Crystal record: K2CaTe2 (Ibam)

This crystal was modelled from Fr2ZnTe2 (Ibam; itself a constructed crystal) by replacing Zn by Cd, then replacing Fr by K, then replacing Cd by Ca.

How was it computed?
Structure relaxed by r2SCAN in our DFT code. Also run on that structure: the hybrid HSE06 (our DFT code). Relaxed separately: PBEsol (our DFT code).

Computing times, on virtual CPUs of a shared Intel Xeon server
Method | k-points | One run
r2SCAN (our DFT code) | 5×5×5 | 3.3 min on 1 CPU
PBEsol (our DFT code) | 5×5×5 | 2.3 min on 1 CPU
MGGAC (VASP) | 5×5×5 | not given
r2SCAN+SOC (our DFT code) | 5×5×5 | 2.7 min on 6 CPUs
CAM-B3LYP (VASP) | 3×3×3 | not given
HSE06 (our DFT code) | 3×3×3 | 2.7 min on 2 CPUs
One run is the wall time to compute the 10-atom cell from scratch, at fixed geometry with those k-points, plus any analysis of its bands, orbitals and charges, which differs between methods.

Spin-orbit coupling is left out of the properties listed below, though the crystal holds Te.

Where are the atoms?
data_K2CaTe2
_symmetry_space_group_name_H-M 'Ibam'
_symmetry_Int_Tables_number 72
_cell_length_a 8.363
_cell_length_b 13.786
_cell_length_c 7.493
_cell_angle_alpha 90
_cell_angle_beta 90
_cell_angle_gamma 90
loop_
_atom_site_label
_atom_site_fract_x
_atom_site_fract_y
_atom_site_fract_z
Ca1 0 0 0.25
Te1 0.2764 0.391 0
K1 0.3605 0.144 0

What does the calculation predict?
Property | Method and value
Band gap (eV) | r2SCAN gives 2.77, HSE06 gives 3.00, PBEsol gives 2.21
Formation energy (eV/atom) | r2SCAN gives −1.432, PBEsol gives −1.181
Volume per atom (Å³) | r2SCAN gives 43.19, PBEsol gives 41.74
Bulk modulus (GPa) | PBEsol gives 15

In r2SCAN the gap is indirect; the valence edge is mainly Te p; the conduction edge is mainly K s and Te s. CAM-B3LYP typically makes a semiconductor's gap 2.5 eV too wide. The hybrid CAM-B3LYP in the program VASP disagrees on the band gap, giving 5.51 eV.

What is known of its stability?
At 0 K, r2SCAN finds no imaginary vibration at the zone centre, though the machine-learned potential PET-OMAD-S+D3(BJ) finds a vibration that is very soft or unstable.